Relaxed structures from a DFT study of Sn on Ir's site at the 1/2⟨110⟩ 60° dislocation in Ir (Fm-3m)

They can include metastable forms and reference structures, such as a clean host or a free molecule. Learned potentials proposed many of the starting structures, and made any amorphous part.

The defect in the dipole's cell (Ir629Sn), relaxed in PBEsol with the first 429 atoms held:
630
Lattice="41.2196 0 -0.6772 1.2199 26.5685 0.7014 0 0 8.1259" pbc="T T T"
Ir 34.02 0.874 -0.262
Ir 29.19 1.041 -0.292
Ir 24.336 1.26 -0.314
Ir 38.848 0.854 -0.192
Ir 35.643 3.057 -0.193
Ir 30.854 3.17 -0.224
Ir 26.027 3.374 -0.24
Ir 32.51 5.323 -0.163
Ir 27.737 5.492 -0.171
Ir 22.82 5.698 -0.175
Ir 40.429 3.069 -0.131
Ir 37.247 5.254 -0.142
Ir 34.148 7.5 -0.118
Ir 38.822 7.468 -0.115
Ir 29.502 7.641 -0.119
Ir 24.94 7.872 -0.109
Ir 20.484 8.04 -0.073
Ir 35.735 9.694 -0.085
Ir 40.367 9.702 -0.11
Ir 31.114 9.81 -0.072
Ir 26.536 10.019 -0.053
Ir 37.292 11.902 -0.063
Ir 38.824 14.131 -0.053
Ir 40.341 16.377 -0.074
Ir 41.806 18.627 -0.056
Ir 16.011 7.983 0.024
Ir 32.693 11.983 -0.032
Ir 28.119 12.183 -0.007
Ir 34.266 14.157 0.003
Ir 29.71 14.351 0.036
Ir 35.823 16.353 0.028
Ir 31.289 16.51 0.081
Ir 37.31 18.581 0.092
Ir 32.864 18.65 0.14
Ir 28.342 18.902 0.157
Ir 35.217 20.875 0.216
Ir 30.177 21.048 0.21
Ir 11.497 7.925 0.259
Ir 40.238 20.882 0.269
Ir 36.831 23.016 0.337
Ir 31.897 23.159 0.285
Ir 27.056 23.379 0.269
Ir 28.732 25.497 0.338
Ir 8.376 9.992 0.387
Ir 5.27 12.09 0.448
Ir 6.76 14.384 0.36
Ir 3.665 16.476 0.445
Ir 38.463 25.213 0.425
Ir 33.594 25.281 0.363
Ir 2.274 7.549 0.544
Ir 6.922 7.704 0.468
Ir 3.773 9.811 0.503
Ir 2.172 14.21 0.516
Ir 41.779 23.073 0.463
Ir 2.463 0.949 0.604
Ir 3.997 3.19 0.607
Ir 0.762 5.301 0.563
Ir 5.506 5.436 0.586
Ir 0.671 11.952 0.553
Ir 7.292 1.122 0.678
Ir 8.803 3.365 0.669
Ir 10.305 5.602 0.677
Ir 13.699 3.519 0.879
Ir 21.9 1.357 1.022
Ir 18.641 3.585 1.041
Ir 36.431 0.846 1.119
Ir 31.609 0.943 1.074
Ir 26.766 1.15 1.052
Ir 33.252 3.097 1.143
Ir 28.447 3.265 1.122
Ir 23.597 3.489 1.104
Ir 15.245 5.711 1.092
Ir 38.034 3.048 1.187
Ir 34.88 5.274 1.2
Ir 39.614 5.263 1.228
Ir 30.131 5.398 1.186
Ir 25.317 5.599 1.183
Ir 20.22 5.746 1.175
Ir 36.484 7.469 1.239
Ir 41.159 7.496 1.235
Ir 31.819 7.558 1.235
Ir 27.206 7.746 1.238
Ir 18.258 8.008 1.315
Ir 22.705 7.995 1.259
Ir 33.421 9.737 1.276
Ir 38.051 9.682 1.26
Ir 28.818 9.905 1.289
Ir 24.265 10.141 1.319
Ir 34.992 11.925 1.309
Ir 39.591 11.913 1.266
Ir 30.401 12.073 1.334
Ir 36.546 14.123 1.334
Ir 41.104 14.159 1.255
Ir 38.084 16.353 1.338
Ir 3.972 20.985 1.343
Ir 2.131 25.277 1.271
Ir 25.842 12.299 1.363
Ir 31.987 14.239 1.375
Ir 27.432 14.466 1.405
Ir 33.558 16.403 1.414
Ir 39.549 18.618 1.397
Ir 5.482 23.209 1.39
Ir 6.988 25.452 1.382
Ir 13.752 7.978 1.495
Ir 29.015 16.632 1.451
Ir 35.088 18.574 1.476
Ir 30.62 18.785 1.506
Ir 32.638 20.94 1.566
Ir 37.769 20.859 1.583
Ir 27.77 21.151 1.564
Ir 29.471 23.274 1.63
Ir 9.222 7.81 1.74
Ir 10.664 10.097 1.656
Ir 7.565 12.187 1.735
Ir 5.95 16.577 1.71
Ir 39.316 23.04 1.737
Ir 34.341 23.053 1.656
Ir 36.027 25.218 1.743
Ir 31.159 25.386 1.703
Ir 26.309 25.604 1.682
Ir 6.079 9.893 1.807
Ir 4.466 14.286 1.794
Ir 40.907 25.24 1.843
Ir 0.049 0.886 1.904
Ir 1.602 3.119 1.934
Ir 3.131 5.362 1.928
Ir 4.603 7.618 1.871
Ir 1.461 9.747 1.895
Ir 2.972 12.011 1.86
Ir 1.386 16.41 1.887
Ir 2.84 18.652 1.851
Ir 4.875 1.031 1.997
Ir 6.399 3.274 1.99
Ir 7.892 5.521 1.958
Ir 11.224 3.461 2.081
Ir 16.165 3.555 2.34
Ir 12.782 5.647 2.277
Ir 34.02 0.874 2.447
Ir 29.19 1.041 2.416
Ir 24.336 1.26 2.395
Ir 21.138 3.581 2.435
Ir 1.477 20.935 2.418
Ir 38.848 0.854 2.517
Ir 35.643 3.057 2.515
Ir 30.854 3.17 2.485
Ir 26.027 3.374 2.469
Ir 32.51 5.323 2.546
Ir 27.737 5.492 2.538
Ir 17.706 5.741 2.507
Ir 22.82 5.698 2.534
Ir 40.429 3.069 2.577
Ir 37.247 5.254 2.567
Ir 34.148 7.5 2.59
Ir 38.822 7.468 2.594
Ir 29.502 7.641 2.589
Ir 24.94 7.872 2.6
Ir 20.484 8.04 2.636
Ir 35.735 9.694 2.624
Ir 40.367 9.702 2.598
Ir 31.114 9.81 2.636
Ir 37.292 11.902 2.645
Ir 40.341 16.377 2.635
Ir 16.011 7.983 2.732
Ir 26.536 10.019 2.656
Ir 32.693 11.983 2.677
Ir 28.119 12.183 2.702
Ir 38.824 14.131 2.655
Ir 34.266 14.157 2.712
Ir 29.71 14.351 2.745
Ir 35.823 16.353 2.737
Ir 41.806 18.627 2.653
Ir 3.046 23.114 2.665
Ir 4.559 25.355 2.693
Ir 31.289 16.51 2.79
Ir 37.31 18.581 2.8
Ir 32.864 18.65 2.849
Ir 28.342 18.902 2.866
Ir 35.217 20.875 2.925
Ir 30.177 21.048 2.919
Ir 11.497 7.925 2.968
Ir 40.238 20.882 2.977
Ir 36.831 23.016 3.045
Ir 31.897 23.159 2.993
Ir 27.056 23.379 2.977
Ir 28.732 25.497 3.046
Ir 8.376 9.992 3.096
Ir 6.76 14.384 3.069
Ir 5.106 18.754 3.079
Ir 38.463 25.213 3.134
Ir 33.594 25.281 3.072
Ir 6.922 7.704 3.177
Ir 3.773 9.811 3.212
Ir 5.27 12.09 3.156
Ir 2.172 14.21 3.225
Ir 3.665 16.476 3.154
Ir 41.779 23.073 3.171
Ir 2.463 0.949 3.312
Ir 3.997 3.19 3.316
Ir 0.762 5.301 3.272
Ir 5.506 5.436 3.295
Ir 2.274 7.549 3.253
Ir 0.671 11.952 3.262
Ir 7.292 1.122 3.386
Ir 8.803 3.365 3.377
Ir 10.305 5.602 3.386
Ir 13.699 3.519 3.587
Ir 21.9 1.357 3.731
Ir 18.641 3.585 3.749
Ir 36.431 0.846 3.828
Ir 31.609 0.943 3.783
Ir 26.766 1.15 3.761
Ir 28.447 3.265 3.831
Ir 23.597 3.489 3.813
Ir 15.245 5.711 3.801
Ir 38.034 3.048 3.895
Ir 33.252 3.097 3.852
Ir 34.88 5.274 3.908
Ir 39.614 5.263 3.937
Ir 30.131 5.398 3.894
Ir 25.317 5.599 3.892
Ir 20.22 5.746 3.883
Ir 36.484 7.469 3.947
Ir 41.159 7.496 3.944
Ir 31.819 7.558 3.943
Ir 27.206 7.746 3.947
Ir 18.258 8.008 4.023
Ir 22.705 7.995 3.968
Ir 33.421 9.737 3.985
Ir 38.051 9.682 3.968
Ir 28.818 9.905 3.998
Ir 24.265 10.141 4.028
Ir 34.992 11.925 4.018
Ir 39.591 11.913 3.974
Ir 30.401 12.073 4.043
Ir 36.546 14.123 4.043
Ir 41.104 14.159 3.963
Ir 38.084 16.353 4.047
Ir 2.131 25.277 3.98
Ir 25.842 12.299 4.071
Ir 31.987 14.239 4.084
Ir 27.432 14.466 4.114
Ir 33.558 16.403 4.122
Ir 39.549 18.618 4.106
Ir 3.972 20.985 4.051
Ir 5.482 23.209 4.098
Ir 6.988 25.452 4.091
Ir 13.752 7.978 4.203
Ir 29.015 16.632 4.16
Ir 35.088 18.574 4.184
Ir 30.62 18.785 4.215
Ir 32.638 20.94 4.275
Ir 37.769 20.859 4.292
Ir 27.77 21.151 4.273
Ir 29.471 23.274 4.339
Ir 9.222 7.81 4.449
Ir 10.664 10.097 4.365
Ir 7.565 12.187 4.444
Ir 5.95 16.577 4.419
Ir 39.316 23.04 4.446
Ir 34.341 23.053 4.365
Ir 31.159 25.386 4.411
Ir 26.309 25.604 4.39
Ir 6.079 9.893 4.516
Ir 4.466 14.286 4.503
Ir 36.027 25.218 4.452
Ir 0.049 0.886 4.613
Ir 1.602 3.119 4.642
Ir 3.131 5.362 4.637
Ir 4.603 7.618 4.579
Ir 1.461 9.747 4.604
Ir 2.972 12.011 4.569
Ir 1.386 16.41 4.595
Ir 2.84 18.652 4.56
Ir 40.907 25.24 4.552
Ir 4.875 1.031 4.705
Ir 6.399 3.274 4.699
Ir 7.892 5.521 4.667
Ir 11.224 3.461 4.79
Ir 16.165 3.555 5.048
Ir 12.782 5.647 4.985
Ir 29.19 1.041 5.125
Ir 24.336 1.26 5.103
Ir 21.138 3.581 5.144
Ir 1.477 20.935 5.127
Ir 34.02 0.874 5.156
Ir 38.848 0.854 5.226
Ir 35.643 3.057 5.224
Ir 30.854 3.17 5.194
Ir 26.027 3.374 5.178
Ir 27.737 5.492 5.246
Ir 17.706 5.741 5.216
Ir 22.82 5.698 5.243
Ir 40.429 3.069 5.286
Ir 32.51 5.323 5.254
Ir 37.247 5.254 5.275
Ir 34.148 7.5 5.299
Ir 38.822 7.468 5.302
Ir 29.502 7.641 5.298
Ir 24.94 7.872 5.308
Ir 20.484 8.04 5.344
Ir 35.735 9.694 5.333
Ir 40.367 9.702 5.307
Ir 31.114 9.81 5.345
Ir 40.341 16.377 5.343
Ir 16.011 7.983 5.441
Ir 26.536 10.019 5.365
Ir 37.292 11.902 5.354
Ir 32.693 11.983 5.385
Ir 28.119 12.183 5.411
Ir 38.824 14.131 5.364
Ir 34.266 14.157 5.42
Ir 35.823 16.353 5.446
Ir 41.806 18.627 5.361
Ir 3.046 23.114 5.374
Ir 4.559 25.355 5.402
Ir 29.71 14.351 5.454
Ir 31.289 16.51 5.499
Ir 37.31 18.581 5.509
Ir 32.864 18.65 5.557
Ir 28.342 18.902 5.574
Ir 35.217 20.875 5.634
Ir 30.177 21.048 5.628
Ir 11.497 7.925 5.676
Ir 40.238 20.882 5.686
Ir 31.897 23.159 5.702
Ir 27.056 23.379 5.686
Ir 8.376 9.992 5.804
Ir 6.76 14.384 5.778
Ir 5.106 18.754 5.788
Ir 36.831 23.016 5.754
Ir 38.463 25.213 5.842
Ir 33.594 25.281 5.78
Ir 28.732 25.497 5.755
Ir 6.922 7.704 5.885
Ir 3.773 9.811 5.921
Ir 5.27 12.09 5.865
Ir 2.172 14.21 5.933
Ir 3.665 16.476 5.862
Ir 41.779 23.073 5.88
Ir 2.463 0.949 6.021
Ir 3.997 3.19 6.024
Ir 0.762 5.301 5.981
Ir 5.506 5.436 6.003
Ir 2.274 7.549 5.961
Ir 0.671 11.952 5.971
Ir 7.292 1.122 6.095
Ir 8.803 3.365 6.086
Ir 10.305 5.602 6.094
Ir 13.699 3.519 6.296
Ir 21.9 1.357 6.439
Ir 36.431 0.846 6.537
Ir 31.609 0.943 6.492
Ir 26.766 1.15 6.47
Ir 28.447 3.265 6.539
Ir 23.597 3.489 6.521
Ir 18.641 3.585 6.458
Ir 15.245 5.711 6.509
Ir 38.034 3.048 6.604
Ir 33.252 3.097 6.561
Ir 34.88 5.274 6.617
Ir 39.614 5.263 6.645
Ir 30.131 5.398 6.603
Ir 25.317 5.599 6.6
Ir 20.22 5.746 6.592
Ir 36.484 7.469 6.656
Ir 41.159 7.496 6.652
Ir 31.819 7.558 6.652
Ir 27.206 7.746 6.655
Ir 18.258 8.008 6.732
Ir 22.705 7.995 6.677
Ir 33.421 9.737 6.694
Ir 38.051 9.682 6.677
Ir 28.818 9.905 6.707
Ir 24.265 10.141 6.737
Ir 34.992 11.925 6.726
Ir 39.591 11.913 6.683
Ir 41.104 14.159 6.672
Ir 2.131 25.277 6.689
Ir 30.401 12.073 6.752
Ir 25.842 12.299 6.78
Ir 36.546 14.123 6.752
Ir 31.987 14.239 6.792
Ir 27.432 14.466 6.823
Ir 33.558 16.403 6.831
Ir 38.084 16.353 6.755
Ir 39.549 18.618 6.814
Ir 3.972 20.985 6.76
Ir 5.482 23.209 6.807
Ir 6.988 25.452 6.799
Ir 13.752 7.978 6.912
Ir 29.015 16.632 6.869
Ir 35.088 18.574 6.893
Ir 30.62 18.785 6.923
Ir 32.638 20.94 6.983
Ir 37.769 20.859 7.001
Ir 27.77 21.151 6.981
Ir 29.471 23.274 7.048
Ir 10.664 10.097 7.074
Ir 5.95 16.577 7.128
Ir 34.341 23.053 7.074
Ir 31.159 25.386 7.12
Ir 26.309 25.604 7.099
Ir 9.222 7.81 7.158
Ir 6.079 9.893 7.224
Ir 7.565 12.187 7.153
Ir 4.466 14.286 7.211
Ir 39.316 23.04 7.155
Ir 36.027 25.218 7.16
Ir 0.049 0.886 7.322
Ir 3.131 5.362 7.346
Ir 4.603 7.618 7.288
Ir 1.461 9.747 7.313
Ir 2.972 12.011 7.277
Ir 1.386 16.41 7.304
Ir 2.84 18.652 7.269
Ir 40.907 25.24 7.261
Ir 4.875 1.031 7.414
Ir 1.602 3.119 7.351
Ir 6.399 3.274 7.407
Ir 7.892 5.521 7.376
Ir 11.224 3.461 7.498
Ir 12.782 5.647 7.694
Ir 16.165 3.555 7.757
Ir 1.477 20.935 7.836
Ir 21.138 3.581 7.852
Ir 17.706 5.741 7.925
Ir 3.046 23.114 8.083
Ir 4.559 25.355 8.11
Ir 5.106 18.754 8.497
Ir 21.998 10.228 -0.011
Ir 23.565 12.402 0.024
Ir 17.476 10.241 0.074
Ir 19.005 12.488 0.07
Ir 25.147 14.569 0.064
Ir 15.952 14.68 0.139
Ir 20.558 14.691 0.089
Ir 26.729 16.739 0.107
Ir 22.124 16.884 0.119
Ir 12.945 10.177 0.213
Ir 14.443 12.43 0.158
Ir 11.35 14.569 0.23
Ir 23.712 19.074 0.158
Ir 25.387 21.24 0.206
Ir 9.858 12.286 0.304
Ir 23.894 25.696 0.314
Ir 12.143 1.307 0.773
Ir 17.029 1.388 0.949
Ir 19.734 10.257 1.377
Ir 21.286 12.465 1.397
Ir 22.853 14.648 1.431
Ir 15.215 10.217 1.49
Ir 16.725 12.46 1.461
Ir 13.65 14.634 1.534
Ir 18.258 14.684 1.456
Ir 24.432 16.826 1.468
Ir 15.171 16.894 1.516
Ir 19.808 16.918 1.476
Ir 12.016 19.035 1.531
Ir 26.039 19 1.511
Ir 16.708 19.13 1.488
Ir 21.405 19.121 1.504
Ir 8.783 21.142 1.481
Ir 13.532 21.289 1.502
Ir 18.27 21.351 1.535
Ir 10.289 23.389 1.457
Ir 15.069 23.544 1.507
Ir 11.816 25.633 1.455
Ir 12.152 12.37 1.579
Ir 9.052 14.482 1.645
Ir 10.54 16.765 1.585
Ir 7.396 18.868 1.625
Ir 23.014 21.309 1.554
Ir 24.654 23.469 1.613
Ir 19.869 23.56 1.581
Ir 16.653 25.75 1.566
Ir 21.485 25.751 1.647
Ir 9.718 1.219 2.072
Ir 14.583 1.356 2.225
Ir 19.471 1.4 2.348
Ir 21.997 10.228 2.698
Ir 23.565 12.402 2.732
Ir 17.475 10.243 2.782
Ir 19.007 12.476 2.778
Ir 25.147 14.569 2.772
Ir 15.952 14.674 2.846
Ir 20.552 14.693 2.799
Ir 26.729 16.74 2.816
Ir 17.499 16.877 2.825
Ir 22.12 16.889 2.828
Ir 19.09 19.142 2.842
Ir 6.394 21.055 2.807
Ir 11.163 21.221 2.849
Ir 7.886 23.302 2.78
Ir 12.685 23.467 2.838
Ir 9.406 25.545 2.773
Ir 12.945 10.175 2.922
Ir 14.444 12.425 2.865
Ir 11.346 14.568 2.937
Ir 12.85 16.835 2.896
Ir 9.702 18.96 2.924
Ir 14.329 19.091 2.855
Ir 23.723 19.074 2.868
Ir 25.384 21.241 2.915
Ir 20.647 21.347 2.898
Ir 15.888 21.377 2.85
Ir 17.476 23.563 2.904
Ir 14.229 25.709 2.858
Ir 9.857 12.285 3.013
Ir 8.241 16.679 2.994
Ir 22.264 23.532 2.952
Ir 23.895 25.697 3.022
Ir 19.071 25.768 2.969
Ir 12.144 1.306 3.484
Ir 17.029 1.387 3.657
Ir 19.734 10.256 4.087
Ir 21.285 12.467 4.106
Ir 22.853 14.648 4.138
Ir 15.216 10.217 4.198
Ir 16.726 12.464 4.17
Ir 13.641 14.616 4.243
Ir 18.253 14.695 4.173
Ir 15.147 16.849 4.222
Ir 24.429 16.826 4.176
Ir 19.801 16.922 4.19
Ir 12.028 19.033 4.243
Ir 26.039 19 4.222
Sn 16.71 19.141 4.216
Ir 21.392 19.123 4.219
Ir 8.786 21.142 4.19
Ir 13.538 21.285 4.214
Ir 18.306 21.397 4.241
Ir 10.288 23.389 4.165
Ir 15.078 23.533 4.222
Ir 11.818 25.631 4.163
Ir 12.154 12.374 4.287
Ir 10.543 16.767 4.293
Ir 7.396 18.868 4.335
Ir 23.01 21.307 4.263
Ir 24.654 23.469 4.322
Ir 19.886 23.577 4.291
Ir 16.651 25.747 4.274
Ir 9.053 14.482 4.354
Ir 21.482 25.748 4.356
Ir 9.718 1.219 4.78
Ir 14.583 1.356 4.934
Ir 19.471 1.4 5.057
Ir 21.998 10.228 5.406
Ir 23.565 12.402 5.441
Ir 17.475 10.242 5.491
Ir 19.007 12.475 5.484
Ir 25.147 14.569 5.481
Ir 20.552 14.693 5.507
Ir 26.729 16.74 5.524
Ir 22.12 16.889 5.536
Ir 6.394 21.055 5.516
Ir 7.886 23.302 5.489
Ir 12.685 23.467 5.546
Ir 9.406 25.545 5.481
Ir 12.945 10.176 5.63
Ir 14.444 12.425 5.577
Ir 11.347 14.567 5.649
Ir 15.952 14.673 5.558
Ir 12.85 16.835 5.607
Ir 17.496 16.88 5.571
Ir 9.703 18.96 5.63
Ir 14.327 19.092 5.601
Ir 19.088 19.145 5.59
Ir 23.724 19.073 5.574
Ir 11.163 21.22 5.558
Ir 25.384 21.241 5.623
Ir 20.646 21.348 5.609
Ir 15.889 21.378 5.6
Ir 17.476 23.563 5.615
Ir 14.228 25.709 5.564
Ir 9.857 12.285 5.722
Ir 8.241 16.679 5.703
Ir 22.264 23.532 5.664
Ir 23.895 25.697 5.731
Ir 19.071 25.768 5.681
Ir 12.145 1.307 6.194
Ir 17.029 1.388 6.366
Ir 19.733 10.257 6.798
Ir 21.286 12.465 6.814
Ir 22.853 14.648 6.846
Ir 15.215 10.217 6.907
Ir 16.726 12.458 6.879
Ir 13.65 14.633 6.949
Ir 18.256 14.683 6.886
Ir 24.432 16.826 6.884
Ir 15.172 16.894 6.926
Ir 19.806 16.918 6.901
Ir 26.039 19 6.932
Ir 16.706 19.133 6.947
Ir 21.403 19.122 6.933
Ir 8.783 21.143 6.898
Ir 13.532 21.289 6.926
Ir 18.27 21.352 6.945
Ir 10.289 23.389 6.873
Ir 15.071 23.544 6.937
Ir 11.816 25.634 6.871
Ir 12.152 12.37 6.997
Ir 10.541 16.765 7.002
Ir 7.396 18.868 7.046
Ir 12.016 19.034 6.96
Ir 23.014 21.309 6.972
Ir 24.654 23.469 7.031
Ir 19.869 23.56 6.997
Ir 16.653 25.75 6.983
Ir 9.053 14.483 7.063
Ir 21.485 25.751 7.066
Ir 9.717 1.219 7.489
Ir 14.58 1.358 7.642
Ir 19.469 1.398 7.765
Ir 6.394 21.056 8.224
Ir 7.886 23.302 8.198
Ir 9.405 25.545 8.19
Ir 12.855 16.838 8.314
Ir 17.489 16.916 8.264
Ir 9.714 18.96 8.339
Ir 14.365 19.096 8.289
Ir 19.051 19.141 8.28
Ir 11.159 21.225 8.266
Ir 15.901 21.339 8.288
Ir 20.641 21.345 8.317
Ir 12.679 23.469 8.254
Ir 17.475 23.557 8.323
Ir 14.235 25.698 8.275
Ir 8.239 16.68 8.411
Ir 22.259 23.53 8.371
Ir 19.07 25.763 8.388

The defect in the perfect supercell (Ir242Sn), relaxed in PBEsol with the first 39 atoms held:
243
Lattice="21.1117 0 1.3543 11.7287 19.9043 1.3543 0 0 8.1259" pbc="T T T"
Ir 7.037 6.635 1.354
Ir 8.601 8.846 1.354
Ir 7.819 4.423 2.709
Ir 9.383 6.635 2.709
Ir 6.255 8.846 2.709
Ir 10.947 8.846 2.709
Ir 17.202 11.058 2.709
Ir 21.894 11.058 2.709
Ir 18.766 13.27 2.709
Ir 20.33 15.481 2.709
Ir 7.037 6.635 4.063
Ir 8.601 8.846 4.063
Ir 19.548 11.058 4.063
Ir 24.239 11.058 4.063
Ir 21.112 13.27 4.063
Ir 7.819 4.423 5.417
Ir 9.383 6.635 5.417
Ir 6.255 8.846 5.417
Ir 10.947 8.846 5.417
Ir 17.202 11.058 5.417
Ir 21.894 11.058 5.417
Ir 18.766 13.27 5.417
Ir 20.33 15.481 5.417
Ir 7.037 6.635 6.772
Ir 8.601 8.846 6.772
Ir 19.548 11.058 6.772
Ir 24.239 11.058 6.772
Ir 21.112 13.27 6.772
Ir 7.819 4.423 8.126
Ir 9.383 6.635 8.126
Ir 6.255 8.846 8.126
Ir 10.947 8.846 8.126
Ir 17.202 11.058 8.126
Ir 21.894 11.058 8.126
Ir 18.766 13.27 8.126
Ir 20.33 15.481 8.126
Ir 19.548 11.058 9.48
Ir 24.239 11.058 9.48
Ir 21.112 13.27 9.48
Ir 0.046 0.001 0.019
Ir 2.367 0 1.361
Ir 7.038 0 1.355
Ir 11.72 -0.001 1.354
Ir 16.373 0 1.373
Ir 3.916 2.215 1.354
Ir 8.601 2.211 1.354
Ir 13.29 2.212 1.354
Ir 17.968 2.253 1.374
Ir 5.475 4.425 1.354
Ir 10.164 4.424 1.355
Ir 14.854 4.426 1.355
Ir 11.728 6.635 1.355
Ir 16.417 6.643 1.353
Ir 13.293 8.845 1.353
Ir 10.165 11.055 1.355
Ir 14.856 11.059 1.353
Ir 11.731 13.261 1.354
Ir 13.294 15.479 1.354
Ir 0.005 -0.001 2.71
Ir 4.687 0 2.709
Ir 9.381 0 2.71
Ir 14.053 0 2.715
Ir 18.768 0.001 2.726
Ir 1.566 2.212 2.708
Ir 6.26 2.212 2.708
Ir 10.942 2.213 2.708
Ir 15.633 2.214 2.713
Ir 20.327 2.208 2.705
Ir 3.128 4.424 2.709
Ir 12.509 4.425 2.708
Ir 17.194 4.444 2.715
Ir 21.895 4.425 2.708
Ir 4.692 6.635 2.709
Ir 14.072 6.638 2.708
Ir 18.767 6.641 2.708
Ir 23.459 6.637 2.709
Ir 15.637 8.849 2.71
Ir 20.33 8.849 2.709
Ir 25.021 8.846 2.709
Ir 7.818 11.055 2.709
Ir 12.511 11.056 2.71
Ir 26.583 11.055 2.708
Ir 9.381 13.262 2.708
Ir 14.076 13.266 2.709
Ir 23.456 13.268 2.709
Ir 28.149 13.264 2.711
Ir 10.954 15.461 2.715
Ir 15.64 15.48 2.708
Ir 25.016 15.478 2.71
Ir 29.711 15.472 2.71
Ir 31.29 17.649 2.728
Ir 12.515 17.689 2.713
Ir 17.206 17.692 2.709
Ir 21.892 17.692 2.71
Ir 26.578 17.689 2.71
Ir 2.367 0 4.057
Ir 7.039 0 4.062
Ir 11.733 0 4.063
Ir 16.415 0.001 4.062
Ir 3.916 2.215 4.063
Ir 8.601 2.213 4.063
Ir 13.286 2.218 4.062
Ir 17.981 2.216 4.064
Ir 5.475 4.424 4.063
Ir 10.164 4.425 4.063
Ir 14.848 4.428 4.063
Ir 19.547 4.425 4.063
Ir 11.727 6.636 4.063
Ir 16.422 6.632 4.063
Ir 21.112 6.636 4.063
Ir 13.291 8.847 4.063
Ir 22.676 8.848 4.063
Ir 17.983 8.851 4.063
Ir 10.166 11.054 4.063
Ir 14.858 11.057 4.063
Ir 11.727 13.273 4.063
Ir 16.422 13.268 4.063
Ir 25.802 13.267 4.064
Ir 13.301 15.477 4.063
Ir 17.984 15.48 4.064
Ir 22.674 15.48 4.063
Ir 27.365 15.479 4.062
Ir 14.863 17.686 4.064
Ir 19.548 17.691 4.063
Ir 24.233 17.689 4.064
Ir 28.932 17.695 4.061
Ir 0.047 0.001 5.399
Ir 4.7 0.001 5.418
Ir 9.382 0 5.417
Ir 14.053 0 5.411
Ir 18.764 -0.001 5.4
Ir 1.571 2.215 5.416
Ir 6.257 2.213 5.417
Ir 10.942 2.212 5.418
Ir 15.634 2.216 5.414
Ir 20.328 2.209 5.42
Ir 3.133 4.426 5.416
Ir 12.508 4.424 5.418
Ir 17.195 4.444 5.412
Ir 21.895 4.426 5.418
Ir 4.693 6.637 5.417
Ir 14.072 6.638 5.418
Ir 18.768 6.643 5.418
Ir 23.459 6.637 5.416
Ir 15.637 8.848 5.416
Ir 20.33 8.849 5.417
Ir 25.021 8.846 5.417
Ir 7.819 11.056 5.417
Ir 12.511 11.056 5.416
Ir 26.584 11.056 5.418
Ir 9.382 13.263 5.418
Ir 14.077 13.266 5.418
Ir 23.457 13.269 5.417
Ir 28.149 13.268 5.418
Ir 10.955 15.461 5.411
Ir 15.64 15.48 5.418
Ir 25.021 15.48 5.418
Ir 29.713 15.479 5.418
Ir 12.516 17.69 5.413
Ir 17.207 17.691 5.418
Ir 21.889 17.692 5.418
Ir 26.583 17.692 5.418
Ir 31.279 17.688 5.417
Ir 2.356 0.001 6.772
Ir 7.037 0 6.772
Ir 11.721 0 6.773
Ir 16.374 -0.001 6.752
Ir 3.913 2.214 6.772
Ir 8.601 2.211 6.771
Ir 13.29 2.212 6.771
Ir 17.97 2.256 6.752
Ir 5.475 4.425 6.771
Ir 10.163 4.424 6.771
Ir 14.854 4.426 6.772
Ir 19.549 4.432 6.77
Ir 11.728 6.635 6.771
Ir 16.417 6.643 6.773
Ir 21.112 6.641 6.77
Ir 13.293 8.845 6.773
Ir 17.984 8.849 6.771
Ir 22.677 8.849 6.772
Ir 10.165 11.055 6.772
Ir 14.856 11.059 6.773
Ir 11.732 13.262 6.773
Ir 16.421 13.269 6.771
Ir 25.802 13.267 6.771
Ir 13.294 15.478 6.772
Ir 17.984 15.48 6.771
Ir 22.674 15.479 6.772
Ir 27.365 15.479 6.773
Ir 14.859 17.692 6.772
Ir 19.548 17.693 6.772
Ir 24.233 17.689 6.772
Ir 28.933 17.696 6.776
Ir 4.699 0 8.125
Ir 9.383 0 8.125
Ir 14.063 0 8.126
Sn 18.766 0.001 8.126
Ir 1.571 2.216 8.127
Ir 6.258 2.213 8.126
Ir 10.946 2.213 8.126
Ir 15.639 2.212 8.126
Ir 20.357 2.251 8.124
Ir 3.133 4.426 8.128
Ir 12.508 4.424 8.126
Ir 17.2 4.433 8.126
Ir 21.907 4.443 8.126
Ir 4.693 6.637 8.126
Ir 14.073 6.636 8.126
Ir 18.766 6.639 8.126
Ir 23.457 6.633 8.125
Ir 15.638 8.848 8.126
Ir 20.331 8.848 8.126
Ir 25.02 8.846 8.126
Ir 7.818 11.056 8.127
Ir 12.511 11.056 8.126
Ir 26.586 11.057 8.126
Ir 9.383 13.265 8.127
Ir 14.076 13.269 8.127
Ir 23.456 13.267 8.126
Ir 28.149 13.264 8.125
Ir 10.949 15.472 8.126
Ir 15.641 15.48 8.127
Ir 25.016 15.478 8.125
Ir 29.711 15.473 8.125
Ir 12.51 17.693 8.127
Ir 17.203 17.692 8.126
Ir 21.891 17.692 8.127
Ir 26.578 17.688 8.126
Ir 31.292 17.652 8.107
Ir 19.549 4.431 9.481
Ir 21.112 6.641 9.482
Ir 17.984 8.849 9.48
Ir 22.675 8.847 9.48
Ir 16.421 13.269 9.481
Ir 25.804 13.271 9.481
Ir 17.986 15.481 9.481
Ir 22.674 15.479 9.481
Ir 27.354 15.462 9.481
Ir 14.859 17.692 9.481
Ir 19.548 17.693 9.481
Ir 24.236 17.691 9.481
Ir 28.903 17.654 9.482
